Relaxed structures from a DFT study of B on Si's site next to interstitial Na in SiO2 (P3221)

They can include metastable forms, forms that only their symmetry keeps from distorting, and reference structures, such as a clean host or a free molecule. Many lattices were held, and may come from another functional. Learned potentials proposed many of the starting structures, and made any amorphous part.

A supercell with the defect (1 B, 1 Na, 96 O and 47 Si atoms), relaxed in r2SCAN:
145
Lattice="-12.2981 4.2602 0 -2.4596 -12.7805 0 7.3788 4.2602 10.8321" pbc="T T T"
Si -6.159 -10.515 0.019
Si -3.614 -6.228 0.037
Si -1.364 -2.194 0.039
O -4.655 -10.345 0.579
O -7.076 -6.046 0.617
O -4.642 -1.726 0.64
O -12.189 2.469 0.597
O -2.159 -5.961 0.678
O -9.533 -1.782 0.653
O -7.164 2.508 0.696
O -2.184 -11.146 0.826
O -12 -5.91 0.777
O -9.664 1.826 0.983
O -9.533 -6.772 1.175
O -4.619 -6.736 1.199
O -2.282 -2.699 1.241
O -11.996 -2.501 1.158
O -7.075 -2.522 1.153
O -4.679 1.843 1.224
Si -3.557 -10.851 1.657
Si -11.076 2.003 1.71
Si -6.105 -6.549 1.805
Si -1.144 -6.502 1.816
Si -8.529 -2.292 1.811
Si -3.724 -2.287 1.847
Si -10.972 -6.525 1.858
Si -6.153 2.044 1.859
O -1.599 0.542 2.327
O -6.622 -7.951 2.415
O -11.533 -7.919 2.444
O -1.674 -7.885 2.439
O -11.532 0.615 2.395
O -9.035 -3.681 2.457
O -4.345 -3.619 2.477
O -6.6 0.64 2.524
O -3.415 -9.747 2.826
O 1.301 -1.131 2.864
O -6.109 -5.464 3.005
O -1.061 -5.411 3.002
O -8.45 -1.179 2.98
O -3.533 -1.142 2.963
O -6.09 3.174 3.024
O -10.85 -5.468 3.074
Si -2.543 -0.001 3.534
Si -2.601 -8.563 3.567
Si -7.538 -8.502 3.633
Si -0.121 -4.253 3.609
Si -10.047 4.226 3.565
Si -9.945 -4.271 3.658
Si -5.186 -4.317 3.66
Si -7.527 -0.044 3.659
O -3.44 1.196 4.127
O -3.594 -7.484 4.249
O -10.896 -3.108 4.247
O 1.288 1.094 4.202
O -8.36 -7.299 4.325
O -1.047 -3.104 4.252
O -8.497 1.071 4.306
O -6.121 -3.226 4.38
O -1.667 -9.173 4.737
O -4.149 -4.952 4.718
O -1.623 -0.595 4.72
O -9.138 3.58 4.734
O 0.844 -4.862 4.761
O -6.604 -0.691 4.82
O -4.124 3.634 4.766
O -9.009 -4.814 4.86
Si -3.628 -6.322 5.389
Si 1.31 -6.261 5.419
Si -1.129 -1.972 5.405
Si -8.556 2.241 5.417
Si -3.584 2.235 5.353
Si 1.288 2.213 5.37
Si -8.453 -6.19 5.501
Si -6.11 -2.07 5.511
O 2.788 2.377 5.937
O -2.149 -6.077 5.984
O 0.336 -1.732 6.042
O -7.081 2.531 6.008
O -4.638 -1.867 6.117
O -9.56 -1.814 6.145
O -2.156 2.478 6.057
O -7.04 -5.881 6.206
O -4.629 1.647 6.438
O -4.603 -6.762 6.594
O 0.293 -6.77 6.562
O -2.133 -2.452 6.564
O 2.78 -2.492 6.628
O 0.316 1.765 6.58
O -7.034 6.058 6.631
O -7.115 -2.524 6.696
Si -6.048 1.985 7.128
Si -1.175 -6.537 7.188
Si 1.302 -2.25 7.229
Si -1.148 1.996 7.225
Si 3.752 1.969 7.161
Si -8.565 -2.261 7.327
Si -3.588 -2.334 7.271
Si -5.968 -6.337 7.351
O -1.669 -7.927 7.839
O 0.758 -3.636 7.846
O -6.636 0.65 7.812
O -3.952 -3.739 7.922
O -1.652 0.609 7.872
O 3.264 0.604 7.865
O -4.101 5.097 8.03
O 3.254 -7.88 8.107
O 3.677 3.172 8.249
O -1.113 -5.407 8.341
O -5.856 3.12 8.254
O -3.539 -1.148 8.383
O 1.359 -1.135 8.398
O -1.103 3.128 8.379
O 3.816 -5.37 8.455
O -5.783 -5.189 8.457
Si -0.194 -4.259 8.997
B -4.792 -4.179 8.99
Si -7.499 0.038 9.031
Si -2.61 -0.007 9.022
Si 2.302 0.01 9.027
Si -5.042 4.268 9.025
Si -0.172 4.288 9.01
Si 2.109 -8.56 9.057
O -5.62 -3.021 9.524
O -1.117 -3.112 9.649
O -3.544 1.154 9.648
O 1.378 1.181 9.638
O -1.076 5.474 9.602
O 1.194 -7.43 9.727
O 3.877 -3.093 9.716
O -6.151 5.244 9.698
Na -7.312 -4.309 9.769
O -4.067 -4.745 10.107
O -6.489 -0.581 10.129
O 0.748 -4.882 10.16
O -1.688 -0.611 10.209
O 3.222 -0.598 10.21
O 5.422 3.438 10.212
O -4.133 3.645 10.205
O 0.737 3.667 10.199
Si -5.908 -1.979 10.704
Si -1.196 6.633 10.734
Si -1.171 -2.007 10.826
Si -3.609 2.254 10.829
Si 1.278 2.283 10.818
